Relaxed point defects in Ti3Sn7O20 (Cmmm)

Each is one defect in a periodic cell, named by the atoms that it adds and removes. Nearby atoms may have rearranged, and its site needn't be the most stable one. Unless it was free, the lattice is the bulk crystal's, which may come from another functional.

Ti in place of one O atom (O79Sn28Ti13, charge +6), loosely relaxed in r2SCAN:
120
Lattice="6.6573 -6.6625 0 -6.6573 -6.6625 0 0 0 -15.678" pbc="T T T"
O -0.061 -8.663 -15.67
Ti 0.096 -6.735 -15.662
O 3.414 -5.397 -15.654
O 0.057 -4.647 -15.653
O -0.01 -11.34 -15.645
Ti -2.97 -10.278 -15.615
Ti 3.283 -9.898 -15.633
O -3.26 -7.901 -15.642
O -3.481 -5.31 -15.59
O -0.062 -1.869 -15.559
O 2.06 -3.066 -14.446
O 2.072 -9.877 -14.163
O 1.315 -6.703 -14.186
O -1.131 -6.594 -14.151
O -2.083 -3.375 -14.159
O -2.005 -10.027 -14.103
O 5.465 -6.598 -14.118
Sn 0.066 -9.952 -14.043
Sn 3.329 -6.713 -14.031
Sn -3.068 -6.506 -14.024
Sn -0.068 -3.396 -14.045
O -3.44 -7.874 -12.603
O 0.053 -2.001 -12.558
O 0.095 -11.312 -12.534
Sn -3.376 -9.926 -12.525
Sn 3.319 -9.947 -12.492
O 0.004 -8.701 -12.468
Sn 0.074 -6.656 -12.492
O -3.442 -5.326 -12.479
O 3.271 -5.323 -12.542
O 0.102 -4.603 -12.467
O 3.398 -7.912 -12.442
Sn 6.542 -6.652 -12.373
O -1.982 -9.96 -11.022
O 1.969 -9.943 -10.965
O -1.381 -6.639 -11.029
O -1.955 -3.319 -10.988
O 1.974 -3.256 -10.982
Ti 0.001 -9.968 -10.909
O -5.332 -6.673 -10.949
O 1.349 -6.66 -10.94
Ti -3.354 -6.636 -10.894
Ti 3.28 -6.604 -10.884
O 5.25 -6.607 -10.885
Ti 0.002 -3.31 -10.898
O -0.002 -11.249 -9.468
O -0.032 -8.709 -9.473
O -3.323 -7.897 -9.468
O 3.318 -7.899 -9.465
O -3.351 -5.36 -9.483
O 3.294 -5.348 -9.456
O 0.007 -4.593 -9.488
O -0.014 -2.038 -9.465
Sn -0.01 -13.302 -9.365
Sn -3.309 -9.957 -9.43
Sn 3.33 -9.953 -9.42
Sn -0.053 -6.653 -9.422
O -2.026 -9.98 -7.833
Sn 0.007 -9.986 -7.825
O 2.037 -9.977 -7.824
O 1.265 -6.653 -7.837
O -5.368 -6.644 -7.799
Sn -3.347 -6.617 -7.816
O -1.326 -6.618 -7.825
Sn 3.294 -6.638 -7.819
O 5.33 -6.633 -7.81
O -2.024 -3.344 -7.834
Sn 0.007 -3.333 -7.835
O 2.031 -3.3 -7.843
O -0.004 -11.273 -6.182
Sn -3.333 -9.971 -6.25
Sn 3.347 -9.97 -6.232
O -0.024 -8.723 -6.189
O -3.328 -7.917 -6.199
O 3.336 -7.914 -6.193
Sn -0.02 -6.664 -6.238
Sn 6.623 -6.661 -6.227
O -3.346 -5.371 -6.154
O 3.301 -5.361 -6.181
O 0.01 -4.599 -6.178
O -0.021 -2.056 -6.202
Ti 0.007 -10.006 -4.753
Ti 0.002 -3.315 -4.768
O -1.973 -9.979 -4.685
O 1.953 -9.954 -4.707
O -5.31 -6.745 -4.682
Ti -3.335 -6.683 -4.745
O -1.386 -6.695 -4.671
O 1.347 -6.708 -4.699
O 5.287 -6.669 -4.665
Ti 3.306 -6.63 -4.747
O -1.962 -3.303 -4.651
O 1.975 -3.243 -4.671
O 0.054 -4.7 -3.285
Sn 3.271 -9.95 -3.167
Sn -3.306 -9.949 -3.173
O -0.033 -8.748 -3.167
O 3.324 -7.933 -3.193
Sn 0.001 -6.734 -3.175
O -3.43 -5.319 -3.218
O 3.258 -5.339 -3.156
Sn 0.009 -0.05 -3.185
O 0.076 -11.331 -3.128
O -3.364 -7.882 -3.031
O 0.014 -2.1 -3.022
Sn -0.201 -3.621 -1.674
Sn 0.051 -9.991 -1.594
Sn 3.241 -6.691 -1.635
O 5.3 -6.578 -1.609
Sn -3.186 -6.416 -1.598
O -2.036 -10.045 -1.506
O 2.061 -9.93 -1.457
O 1.253 -6.686 -1.494
O -1.203 -6.525 -1.479
O -2.153 -3.447 -1.485
O 2.044 -3.272 -1.436
O -5.399 -6.816 -1.244
Ti 1.707 -1.825 -0.401
Ti 6.254 -6.479 -0.114
O 3.458 -7.97 0

Ti in place of one O atom (O79Sn28Ti13, charge +3, atomic moments summing to 0.9 μB), loosely relaxed in r2SCAN:
120
Lattice="6.6573 -6.6625 0 -6.6573 -6.6625 0 0 0 -15.678" pbc="T T T"
O 0.005 -8.668 -15.658
O 3.281 -7.984 -15.655
O -3.58 -8.086 -15.629
O 0.235 -1.914 -15.467
O 2.079 -10.113 -14.157
O -2.048 -10.017 -14.192
Ti -4.866 -8.197 -14.203
O -1.327 -6.571 -14.167
O 1.216 -6.616 -14.186
O 5.357 -6.631 -14.212
O -2.116 -3.404 -14.152
Sn 0.027 -9.997 -14.096
Sn 3.259 -6.639 -14.102
Sn -3.313 -6.108 -14.074
Sn -0.133 -3.609 -14.073
O 2.04 -3.463 -14.144
O -3.585 -8.002 -12.664
O 0.228 -2.089 -12.685
Sn 0.014 -13.274 -12.571
O -0.025 -11.244 -12.478
Sn -3.229 -10.068 -12.499
Sn 3.314 -9.893 -12.494
O 0.029 -8.732 -12.508
O 3.288 -7.897 -12.515
Sn -0.008 -6.713 -12.527
O 3.361 -5.407 -12.483
O -0.04 -4.675 -12.394
O -3.221 -5.27 -12.27
O -1.95 -9.926 -10.955
O -1.377 -6.794 -10.998
O -5.29 -6.669 -10.982
O 1.354 -6.678 -10.976
O 5.333 -6.733 -11.034
O 2.014 -3.348 -10.985
O -1.921 -3.189 -11
Ti 0.037 -9.977 -10.915
O 1.989 -9.955 -10.947
Ti -3.342 -6.667 -10.901
Ti 3.324 -6.672 -10.923
Ti 0.058 -3.311 -10.919
O -0.004 -11.272 -9.489
O 3.34 -7.926 -9.461
O -3.291 -5.391 -9.476
O 3.369 -5.382 -9.492
O -0.016 -4.602 -9.499
O 0.059 -2.065 -9.454
Sn -3.312 -9.985 -9.406
O 0.02 -8.726 -9.446
O -3.351 -7.932 -9.434
Sn -0.016 -6.67 -9.432
Sn 6.65 -6.668 -9.443
Sn -3.276 -3.325 -9.425
O 5.356 -6.672 -7.85
O -2.011 -9.994 -7.827
Sn 0.023 -10.012 -7.82
O 2.055 -10.016 -7.847
Sn -3.332 -6.656 -7.807
O -1.296 -6.657 -7.83
O -5.365 -6.634 -7.843
O 1.295 -6.633 -7.846
Sn 3.325 -6.646 -7.827
O 2.046 -3.369 -7.827
O -2.009 -3.331 -7.826
Sn 0.021 -3.345 -7.814
O -0.004 -11.273 -6.19
Sn -3.308 -9.994 -6.231
Sn 3.326 -9.987 -6.232
O 0.022 -8.725 -6.195
O -3.336 -7.939 -6.19
O 3.31 -7.933 -6.203
Sn 0.011 -6.67 -6.233
Sn 6.647 -6.669 -6.249
O -3.32 -5.382 -6.187
O 3.338 -5.388 -6.194
O -0.004 -4.613 -6.186
O 0.013 -2.062 -6.194
O -1.973 -9.993 -4.671
Ti 0.015 -9.992 -4.711
O 1.981 -10.01 -4.67
Ti -3.332 -6.655 -4.715
O -1.369 -6.673 -4.694
Ti 3.316 -6.664 -4.72
O 5.301 -6.674 -4.687
O -5.297 -6.649 -4.707
O 1.341 -6.646 -4.665
O 1.97 -3.354 -4.696
O -1.964 -3.318 -4.692
Ti 0.008 -3.345 -4.71
O -0.007 -11.275 -3.16
O -0.004 -8.709 -3.189
O -3.374 -7.957 -3.172
O 3.298 -7.954 -3.201
Sn -6.636 -6.66 -3.173
O -3.321 -5.39 -3.169
O 3.326 -5.393 -3.172
O -0.042 -4.602 -3.161
Sn 3.31 -3.343 -3.154
O 0.042 -2.044 -3.165
Sn -0.057 -6.655 -3.136
Sn -3.283 -3.341 -3.14
Sn 0.038 -9.969 -1.595
Sn -3.406 -6.696 -1.578
Sn 3.213 -6.701 -1.61
O 5.298 -6.717 -1.556
Sn 0.049 -3.304 -1.565
O -2.025 -9.979 -1.503
O 2.072 -9.941 -1.516
O -1.344 -6.769 -1.477
O -5.457 -6.656 -1.469
O 1.197 -6.669 -1.493
O 2.082 -3.389 -1.491
O -2.004 -3.168 -1.472
O -3.259 -5.21 -0.189
Ti 3.315 -9.906 -0.066
Ti 6.389 -6.56 -0.121
O -0.05 -4.688 -0.065
Ti 3.457 -3.464 -0.073
O 0.004 -11.354 0.001
Ti -0.08 -6.722 -0.021
O 3.344 -5.35 -0.033

Ti in place of one O atom (O79Sn28Ti13, charge +1, atomic moments summing to 0.8 μB), loosely relaxed in r2SCAN:
120
Lattice="6.6573 -6.6625 0 -6.6573 -6.6625 0 0 0 -15.678" pbc="T T T"
O 0.029 -11.345 -15.66
O 0.009 -8.666 -15.657
O 3.269 -7.986 -15.656
O 0.177 -1.976 -15.465
O 2.086 -10.123 -14.154
O -2.051 -10.015 -14.183
Ti -4.906 -8.053 -14.199
O -1.306 -6.568 -14.187
O 1.214 -6.615 -14.185
O 5.265 -6.608 -14.211
O 2.044 -3.405 -14.155
Sn 0.022 -9.996 -14.096
Sn 3.239 -6.614 -14.11
Sn -3.302 -6.041 -14.115
Sn -0.104 -3.618 -14.083
O -2.109 -3.445 -14.147
O -3.598 -7.991 -12.599
Sn -6.571 -6.591 -12.611
O 0.193 -2.18 -12.62
Sn -3.264 -10.038 -12.503
Sn 3.317 -9.893 -12.491
O 0.033 -8.724 -12.514
O 3.271 -7.895 -12.517
Sn -0.009 -6.718 -12.523
O 3.319 -5.387 -12.466
O -0.042 -11.206 -12.45
O -0.042 -4.703 -12.406
O -3.212 -5.268 -12.239
O 5.349 -6.719 -11.064
O -1.962 -9.932 -10.959
O -1.371 -6.811 -10.993
O 1.361 -6.685 -10.966
O 2.004 -3.362 -10.958
Ti 0.053 -3.278 -10.958
O -1.933 -3.185 -10.991
Ti 0.022 -9.989 -10.918
O 1.98 -9.954 -10.943
Ti -3.351 -6.697 -10.946
Ti 3.34 -6.67 -10.944
O -5.28 -6.648 -10.919
O -0.019 -11.266 -9.472
O 3.352 -7.933 -9.461
O -3.275 -5.393 -9.462
O 3.383 -5.389 -9.483
O -0.029 -4.61 -9.491
Sn -3.309 -9.989 -9.404
O 0.013 -8.721 -9.434
O -3.341 -7.945 -9.423
Sn -0.02 -6.664 -9.434
Sn 6.637 -6.668 -9.444
Sn -3.28 -3.34 -9.425
O 0.047 -2.067 -9.448
O -2.012 -10 -7.817
Sn 0.022 -10.003 -7.816
O 2.053 -10.013 -7.841
Sn -3.334 -6.655 -7.823
O -1.293 -6.668 -7.819
Sn 3.324 -6.66 -7.831
O 5.356 -6.676 -7.84
O -5.37 -6.636 -7.837
O 1.297 -6.64 -7.841
Sn 0.016 -3.362 -7.828
O 2.045 -3.379 -7.824
O -2.015 -3.324 -7.819
O 0 -11.274 -6.188
Sn -3.313 -9.998 -6.228
Sn 3.328 -9.992 -6.231
O 0.026 -8.727 -6.187
O -3.341 -7.941 -6.196
O 3.31 -7.939 -6.202
Sn 0.011 -6.673 -6.23
O -3.32 -5.386 -6.191
O 3.341 -5.394 -6.199
O -0.004 -4.618 -6.19
O 0.02 -2.071 -6.2
Sn -0.001 -0.013 -6.242
O -1.97 -9.997 -4.677
Ti 0.016 -10 -4.696
O 1.983 -10.013 -4.672
Ti -3.332 -6.658 -4.71
O -1.362 -6.678 -4.692
Ti 3.322 -6.666 -4.714
O 5.306 -6.68 -4.69
O -5.299 -6.649 -4.696
O 1.344 -6.646 -4.668
O 1.975 -3.368 -4.693
O -1.965 -3.32 -4.695
Ti 0.011 -3.347 -4.704
O -0.009 -11.271 -3.168
O -0.003 -8.718 -3.186
O -3.358 -7.964 -3.195
O 3.297 -7.949 -3.21
O -3.311 -5.392 -3.185
O 3.342 -5.396 -3.185
O -0.051 -4.607 -3.162
O 0.047 -2.059 -3.192
Sn -6.649 -6.667 -3.149
Sn -0.043 -6.66 -3.13
Sn 3.324 -3.351 -3.147
Sn -3.284 -3.34 -3.14
Sn 0.033 -9.985 -1.578
Sn -3.413 -6.712 -1.582
Sn 3.264 -6.691 -1.6
Sn 0.04 -3.291 -1.562
O -2.027 -9.988 -1.504
O 2.067 -9.928 -1.529
O -1.338 -6.781 -1.492
O -5.442 -6.666 -1.506
O 1.224 -6.68 -1.505
O 5.336 -6.734 -1.548
O 2.065 -3.39 -1.525
O -2.001 -3.122 -1.5
O -3.195 -5.159 -0.276
Ti -3.239 -10.077 -0.054
Ti 3.325 -9.906 -0.073
O -0.048 -4.703 -0.082
O -3.567 -8.114 -0.004
Ti -0.08 -6.721 -0.029
Ti 6.436 -6.593 -0.012
O 3.295 -5.325 -0.047

Ti in place of one O atom (O79Sn28Ti13, charge +5, atomic moments summing to 0.6 μB), loosely relaxed in r2SCAN:
120
Lattice="6.6573 -6.6625 0 -6.6573 -6.6625 0 0 0 -15.678" pbc="T T T"
O -0.074 -8.662 -15.67
O 3.428 -7.972 -15.67
Ti 0.055 -6.726 -15.657
O 0.048 -4.662 -15.658
O -0.004 -11.325 -15.633
Ti -2.996 -10.249 -15.614
Ti 3.283 -9.91 -15.637
O 3.376 -5.373 -15.649
O -3.439 -5.301 -15.627
O -0.115 -1.932 -15.614
O 2.05 -3.055 -14.407
O 2.066 -9.902 -14.162
O 1.282 -6.701 -14.18
O -1.199 -6.598 -14.153
O -2.091 -3.367 -14.158
O -2.017 -10.035 -14.101
O 5.395 -6.597 -14.097
Sn -0.075 -3.413 -14.053
Sn 0.056 -9.943 -14.045
Sn 3.295 -6.708 -14.034
Sn -3.173 -6.54 -14.042
O -3.383 -7.895 -12.554
O 0.08 -11.29 -12.517
Sn 3.317 -9.956 -12.495
Sn -3.378 -9.941 -12.517
O -0.006 -8.698 -12.465
Sn 0.041 -6.657 -12.497
O -3.409 -5.337 -12.465
O 3.251 -5.329 -12.534
O 0.086 -4.612 -12.466
O 0.034 -2.036 -12.545
O 3.36 -7.921 -12.447
Sn 6.63 -6.661 -12.445
O -1.982 -9.978 -11.013
O 1.97 -9.953 -10.962
O 1.357 -6.66 -10.952
O -1.37 -6.638 -11.003
O 5.287 -6.621 -10.956
O -1.961 -3.319 -10.985
O 1.971 -3.266 -10.973
Ti -0.002 -9.979 -10.914
O -5.31 -6.678 -10.95
Ti -3.334 -6.641 -10.899
Ti 3.307 -6.614 -10.903
Ti -0.003 -3.305 -10.905
O -0.005 -11.251 -9.463
O -0.028 -8.709 -9.47
O -3.314 -7.906 -9.461
O 3.338 -7.901 -9.467
O -3.342 -5.36 -9.477
O 3.317 -5.356 -9.461
O 0.009 -4.593 -9.481
O -0.017 -2.041 -9.463
Sn -3.309 -9.963 -9.427
Sn 3.331 -9.956 -9.419
Sn -0.028 -6.652 -9.422
Sn 6.637 -6.642 -9.392
O -2.028 -9.984 -7.826
Sn 0.006 -9.979 -7.824
O 2.036 -9.968 -7.825
O 1.278 -6.654 -7.832
O -5.37 -6.647 -7.816
Sn -3.343 -6.619 -7.823
O -1.315 -6.621 -7.827
Sn 3.306 -6.638 -7.822
O 5.339 -6.634 -7.816
O -2.024 -3.336 -7.832
Sn 0.007 -3.337 -7.832
O 2.034 -3.307 -7.838
O 0.001 -11.269 -6.185
Sn -3.332 -9.972 -6.24
Sn 3.344 -9.97 -6.234
O -0.026 -8.719 -6.187
O -3.325 -7.916 -6.203
O 3.343 -7.912 -6.192
Sn -0.017 -6.66 -6.236
Sn 6.638 -6.657 -6.23
O -3.345 -5.369 -6.167
O 3.309 -5.361 -6.182
O 0.01 -4.598 -6.179
O -0.016 -2.053 -6.203
Ti -0.004 -3.306 -4.756
O -1.974 -9.983 -4.677
Ti 0.003 -10.007 -4.744
O 1.955 -9.949 -4.707
O -5.309 -6.733 -4.677
Ti -3.328 -6.678 -4.748
O -1.374 -6.682 -4.669
O 1.357 -6.7 -4.702
O 5.295 -6.659 -4.667
Ti 3.319 -6.631 -4.743
O -1.969 -3.303 -4.659
O 1.975 -3.247 -4.67
O 0.058 -4.685 -3.262
Sn -3.318 -9.943 -3.163
Sn 3.274 -9.944 -3.164
O -0.029 -8.741 -3.167
O 3.328 -7.922 -3.19
Sn 0.024 -6.721 -3.168
O -3.415 -5.315 -3.231
Sn 0.007 -0.048 -3.165
O 0.067 -11.319 -3.135
O -3.331 -7.88 -3.07
O 3.261 -5.334 -3.147
O -0.009 -2.105 -3.067
Sn -0.187 -3.577 -1.655
Sn 0.044 -9.99 -1.588
Sn 3.268 -6.682 -1.618
O 5.339 -6.596 -1.572
Sn -3.181 -6.431 -1.619
O -2.045 -10.051 -1.507
O 2.055 -9.933 -1.466
O 1.265 -6.691 -1.48
O -1.2 -6.536 -1.494
O -2.15 -3.428 -1.494
O 2.023 -3.2 -1.415
O -5.372 -6.832 -1.328
Ti 1.687 -1.743 -0.341
O -3.208 -7.936 0
Ti 6.28 -6.476 -0.021

Sn in place of one O atom (O79Sn29Ti12, charge +2), loosely relaxed in r2SCAN:
120
Lattice="6.6573 -6.6625 0 -6.6573 -6.6625 0 0 0 -15.678" pbc="T T T"
O 0.04 -11.399 -15.672
O 0.003 -8.706 -15.671
O 3.389 -7.96 -15.665
O 0.008 -1.984 -15.586
O -2.068 -10.046 -14.18
O 2.091 -10.041 -14.175
O -1.132 -6.674 -14.172
O 1.31 -6.693 -14.183
O 5.379 -6.615 -14.198
Sn 0.008 -10.039 -14.097
Sn -4.622 -7.638 -14.145
Sn 3.315 -6.609 -14.105
Sn -2.863 -5.695 -14.144
O -2.121 -3.653 -14.117
Sn -0.056 -3.466 -14.083
O 2.028 -3.13 -14.123
O 0.021 -11.305 -12.49
Sn -3.273 -10.038 -12.492
Sn 3.267 -9.861 -12.452
O 0.033 -8.768 -12.501
O 3.378 -7.882 -12.514
Sn 0.092 -6.731 -12.514
Sn 6.566 -6.691 -12.506
O 3.322 -5.385 -12.481
O 0.016 -4.681 -12.463
O -0.102 -2.136 -12.51
O -3.409 -7.988 -12.448
O -3.321 -5.239 -12.182
O -1.963 -10.009 -10.951
O -5.331 -6.715 -10.982
Ti -3.337 -6.687 -10.966
O -1.341 -6.746 -11.019
O 1.967 -3.358 -10.985
O -1.978 -3.255 -10.95
Ti 0 -10.007 -10.916
O 1.949 -9.91 -10.919
O 1.374 -6.707 -10.94
Ti 3.32 -6.658 -10.888
O 5.29 -6.675 -10.948
Ti -0.009 -3.343 -10.924
O 0.017 -11.292 -9.47
O 3.333 -7.945 -9.456
O 3.322 -5.385 -9.465
O -0.042 -4.634 -9.469
O -0.033 -8.743 -9.448
O -3.338 -7.948 -9.434
Sn -0.044 -6.686 -9.424
O -3.329 -5.409 -9.43
Sn -3.32 -3.369 -9.4
Sn 3.303 -3.318 -9.416
O 0.022 -2.086 -9.447
Sn 0.016 -0.028 -9.411
O -2.039 -10.024 -7.835
Sn -0.01 -10.024 -7.819
O 2.019 -10 -7.825
O -5.373 -6.674 -7.813
Sn -3.339 -6.68 -7.823
O -1.302 -6.685 -7.812
O 1.284 -6.674 -7.843
Sn 3.312 -6.675 -7.821
O 5.344 -6.675 -7.843
Sn -0.008 -3.365 -7.815
O 2.021 -3.368 -7.822
O -2.036 -3.332 -7.811
O -0.017 -11.284 -6.187
Sn 3.307 -10 -6.231
O -0.002 -8.739 -6.19
O -3.333 -7.959 -6.197
O 3.31 -7.945 -6.192
Sn 0.007 -6.682 -6.231
Sn 6.628 -6.68 -6.242
O -3.331 -5.394 -6.199
O 3.325 -5.404 -6.198
O -0.009 -4.628 -6.186
Sn 3.334 -3.353 -6.236
O -0.009 -2.075 -6.192
O -1.984 -10.014 -4.675
Ti -0.004 -9.997 -4.709
O 1.97 -10.003 -4.675
O -5.3 -6.669 -4.721
Ti -3.329 -6.665 -4.742
O -1.37 -6.68 -4.695
O 1.338 -6.667 -4.668
Ti 3.319 -6.676 -4.712
O 5.3 -6.679 -4.678
O 1.958 -3.362 -4.707
O -1.97 -3.33 -4.706
Ti -0.001 -3.348 -4.71
O 0.021 -11.298 -3.166
O -0.035 -8.729 -3.189
O -3.366 -7.962 -3.203
O 3.309 -7.942 -3.208
Sn -6.615 -6.68 -3.178
O -3.343 -5.394 -3.207
O 3.317 -5.386 -3.193
O -0.048 -4.619 -3.165
Sn -3.287 -3.341 -3.163
Sn 3.286 -3.343 -3.162
O 0.043 -2.062 -3.181
Sn -0.047 -6.671 -3.141
Sn 0.009 -10.012 -1.593
O 2.035 -9.845 -1.563
Sn -3.367 -6.699 -1.612
Sn 3.252 -6.665 -1.613
O 5.315 -6.662 -1.589
Sn 0.018 -3.331 -1.561
O -2.038 -10.026 -1.528
O -5.445 -6.704 -1.458
O -1.296 -6.741 -1.478
O 1.247 -6.696 -1.518
O 2.056 -3.415 -1.509
O -2.025 -3.134 -1.532
O -3.277 -5.097 -0.377
Ti -3.216 -10.057 -0.087
Ti 3.245 -9.861 -0.144
O -3.43 -8.112 -0.109
Ti 6.398 -6.648 -0.135
Ti 0.011 -6.744 -0.038
O 3.313 -5.316 -0.023
O -0.024 -4.707 -0.013

Sn in place of one O atom (O79Sn29Ti12, charge +4), loosely relaxed in r2SCAN:
120
Lattice="6.6573 -6.6625 0 -6.6573 -6.6625 0 0 0 -15.678" pbc="T T T"
O 3.405 -7.973 -15.67
O -3.375 -7.948 -15.552
O 0.02 -2.013 -15.545
O -2.056 -10.023 -14.192
O 2.052 -9.933 -14.188
Sn -5.045 -7.945 -14.248
O 1.318 -6.667 -14.189
O 5.415 -6.59 -14.187
O -2.148 -3.617 -14.151
O 2.004 -3.287 -14.156
Sn 0.012 -9.969 -14.102
O -1.083 -6.6 -14.149
Sn 3.328 -6.626 -14.099
Sn -2.954 -6.184 -14.08
Sn -0.152 -3.618 -14.096
O -3.415 -7.868 -12.707
O 0.054 -2.053 -12.661
O 0.019 -11.259 -12.512
Sn -3.259 -10.008 -12.527
Sn 3.271 -9.895 -12.517
O 0.014 -8.734 -12.49
O 3.382 -7.887 -12.506
Sn 0.121 -6.717 -12.502
Sn 6.504 -6.594 -12.46
O 3.35 -5.372 -12.486
O -3.437 -5.292 -12.397
O 0.039 -4.666 -12.413
O -1.968 -9.937 -10.981
O 1.972 -9.926 -10.955
O -5.34 -6.713 -11.016
O -1.38 -6.705 -11.047
O -1.954 -3.266 -11.022
O 1.995 -3.254 -11.025
Ti 0.017 -9.969 -10.912
Ti -3.356 -6.666 -10.921
O 1.368 -6.691 -10.931
O 5.277 -6.673 -10.913
Ti 3.307 -6.646 -10.898
Ti 0.015 -3.32 -10.921
O 0.01 -11.268 -9.491
O -0.023 -8.714 -9.467
O -3.35 -7.908 -9.466
O 3.338 -7.919 -9.461
O -3.336 -5.384 -9.508
O 3.313 -5.36 -9.485
O -0.004 -4.595 -9.505
O 0.015 -2.061 -9.464
Sn -3.336 -9.967 -9.428
Sn -6.639 -6.665 -9.4
Sn -0.053 -6.658 -9.43
Sn -3.297 -3.315 -9.431
O 2.038 -9.996 -7.853
O 1.276 -6.644 -7.858
O -2.028 -9.984 -7.849
Sn 0.006 -9.998 -7.826
O -5.363 -6.645 -7.823
Sn -3.34 -6.636 -7.812
O -1.315 -6.633 -7.835
Sn 3.308 -6.639 -7.824
O 5.345 -6.647 -7.845
O -2.025 -3.345 -7.837
Sn 0.006 -3.332 -7.816
O 2.033 -3.323 -7.84
O -0.008 -11.262 -6.199
Sn -3.315 -9.983 -6.24
Sn 3.315 -9.976 -6.237
O 0.003 -8.714 -6.204
O -3.325 -7.927 -6.198
O 3.314 -7.923 -6.204
Sn 0.011 -6.659 -6.239
Sn 6.623 -6.657 -6.241
O -3.339 -5.37 -6.192
O 3.319 -5.377 -6.199
O 0.005 -4.605 -6.197
O -0.014 -2.05 -6.196
O -1.977 -9.988 -4.676
Ti 0.005 -9.987 -4.726
O 1.974 -9.992 -4.674
O -5.298 -6.657 -4.721
Ti -3.331 -6.651 -4.727
O 1.341 -6.652 -4.672
Ti 3.311 -6.653 -4.722
O -1.375 -6.646 -4.704
O 5.294 -6.649 -4.68
O -1.967 -3.336 -4.697
Ti 0.001 -3.331 -4.722
O 1.963 -3.318 -4.705
O 0.02 -11.274 -3.167
O -0.018 -8.695 -3.198
O 3.328 -7.95 -3.2
O -3.359 -7.935 -3.168
Sn -6.617 -6.664 -3.19
Sn -0.061 -6.647 -3.154
O -3.353 -5.388 -3.155
O 3.296 -5.364 -3.178
O -0.002 -4.602 -3.164
Sn 3.296 -3.317 -3.164
O 0.008 -2.045 -3.169
Sn -3.29 -3.34 -3.15
Sn 0.031 -9.959 -1.615
Sn -3.381 -6.681 -1.569
Sn 3.264 -6.678 -1.628
O 5.312 -6.643 -1.6
Sn 0.028 -3.314 -1.572
O -2.031 -9.97 -1.515
O 2.066 -9.938 -1.509
O -1.304 -6.701 -1.456
O 1.258 -6.703 -1.533
O -2.037 -3.295 -1.466
O 2.088 -3.277 -1.455
O -5.464 -6.717 -1.441
Ti 6.391 -6.513 -0.166
Ti -3.192 -10.097 -0.086
Ti 3.277 -9.889 -0.063
Ti 0.069 -6.729 -0.077
O -3.452 -5.271 -0.073
O 0.029 -4.729 -0.069
O 0.006 -11.338 -0.008
O -0.007 -8.664 -0.007
O 3.358 -5.321 -0.03

Sn in place of one O atom (O79Sn29Ti12, charge +6), loosely relaxed in r2SCAN:
120
Lattice="6.6573 -6.6625 0 -6.6573 -6.6625 0 0 0 -15.678" pbc="T T T"
O 3.43 -7.975 -15.674
O -3.456 -7.844 -15.498
O 0.126 -1.927 -15.522
O -2.063 -9.98 -14.192
O 2.058 -9.907 -14.187
Sn -4.965 -8.232 -14.247
O 1.331 -6.64 -14.184
O 5.516 -6.588 -14.198
O 2.036 -3.511 -14.155
Sn 0.017 -9.959 -14.11
Sn 3.347 -6.675 -14.098
O -1.07 -6.589 -14.149
Sn -2.916 -6.103 -14.089
O -2.154 -3.659 -14.141
Sn -0.178 -3.689 -14.092
O -3.558 -7.808 -12.829
O 0.208 -1.915 -12.836
O 0.02 -11.257 -12.524
Sn -3.219 -10.096 -12.508
Sn 3.263 -9.893 -12.506
O 0.023 -8.738 -12.492
O 3.424 -7.901 -12.499
Sn 0.117 -6.727 -12.504
O 3.455 -5.434 -12.483
Sn 6.387 -6.558 -12.381
O -3.498 -5.282 -12.411
O 0.027 -4.65 -12.386
O -1.414 -6.702 -11.067
O 2.007 -3.272 -11.051
O -1.963 -9.895 -10.977
O -5.38 -6.695 -11.031
O -1.925 -3.26 -11.027
Ti 0.038 -9.96 -10.896
O 1.98 -9.916 -10.944
O 1.344 -6.677 -10.931
Ti -3.394 -6.608 -10.889
Ti 3.268 -6.657 -10.85
O 5.239 -6.739 -10.828
Ti 0.03 -3.39 -10.841
O 0 -11.273 -9.507
O -0.019 -8.72 -9.465
O -3.386 -7.888 -9.478
O -3.349 -5.369 -9.51
O 3.302 -5.347 -9.49
O -0.003 -4.611 -9.479
O 0.047 -2.073 -9.454
Sn -3.336 -9.944 -9.42
O 3.301 -7.918 -9.441
Sn -6.633 -6.675 -9.369
Sn -0.078 -6.683 -9.423
Sn -3.29 -3.299 -9.42
O -2.026 -9.971 -7.854
O 2.04 -10.009 -7.856
O 1.266 -6.634 -7.866
Sn 0.008 -10.01 -7.82
O 5.336 -6.654 -7.838
O -5.362 -6.632 -7.809
Sn -3.347 -6.641 -7.794
O -1.331 -6.632 -7.838
Sn 3.299 -6.627 -7.809
O -2.016 -3.34 -7.838
Sn 0.013 -3.311 -7.78
O 2.035 -3.324 -7.838
O -0.017 -11.261 -6.196
Sn -3.307 -9.978 -6.236
Sn 3.313 -9.97 -6.234
O 0.006 -8.712 -6.211
O -3.328 -7.928 -6.193
O 3.301 -7.918 -6.203
Sn 0.007 -6.66 -6.24
Sn 6.612 -6.649 -6.235
O -3.333 -5.365 -6.189
O 3.315 -5.366 -6.197
O 0.005 -4.604 -6.189
O -0.007 -2.037 -6.18
O -1.975 -9.977 -4.672
Ti 0.011 -9.977 -4.733
O 1.973 -9.991 -4.673
O -5.292 -6.65 -4.732
Ti -3.332 -6.648 -4.737
O -1.381 -6.65 -4.708
O 1.333 -6.646 -4.67
Ti 3.294 -6.642 -4.73
O 5.282 -6.648 -4.683
O -1.959 -3.327 -4.703
Ti 0.006 -3.332 -4.725
O 1.963 -3.314 -4.7
O 0.023 -11.273 -3.171
O -0.018 -8.683 -3.196
O 3.319 -7.959 -3.216
Sn -6.616 -6.656 -3.222
Sn -0.078 -6.643 -3.161
O -3.347 -5.373 -3.157
O 3.283 -5.357 -3.172
O -0.005 -4.604 -3.165
Sn -3.274 -3.337 -3.162
Sn 3.302 -3.308 -3.168
O 0.026 -2.036 -3.154
O -3.376 -7.928 -3.148
Sn 3.241 -6.702 -1.657
O 5.284 -6.651 -1.652
Sn 0.041 -9.956 -1.634
Sn -3.393 -6.647 -1.585
Sn 0.043 -3.322 -1.592
O -2.017 -9.959 -1.518
O 2.075 -9.917 -1.519
O 1.247 -6.687 -1.532
O -5.48 -6.685 -1.437
O -1.324 -6.695 -1.428
O -2.02 -3.282 -1.442
O 2.107 -3.288 -1.412
Ti 6.357 -6.494 -0.255
Ti 3.255 -9.882 -0.082
Ti 0.075 -6.746 -0.086
O -3.545 -5.256 -0.062
O 0.022 -4.71 -0.088
Ti 3.508 -3.543 -0.109
O -0.002 -11.325 -0.019
O 0.009 -8.659 -0.014
O 3.447 -5.379 -0.038
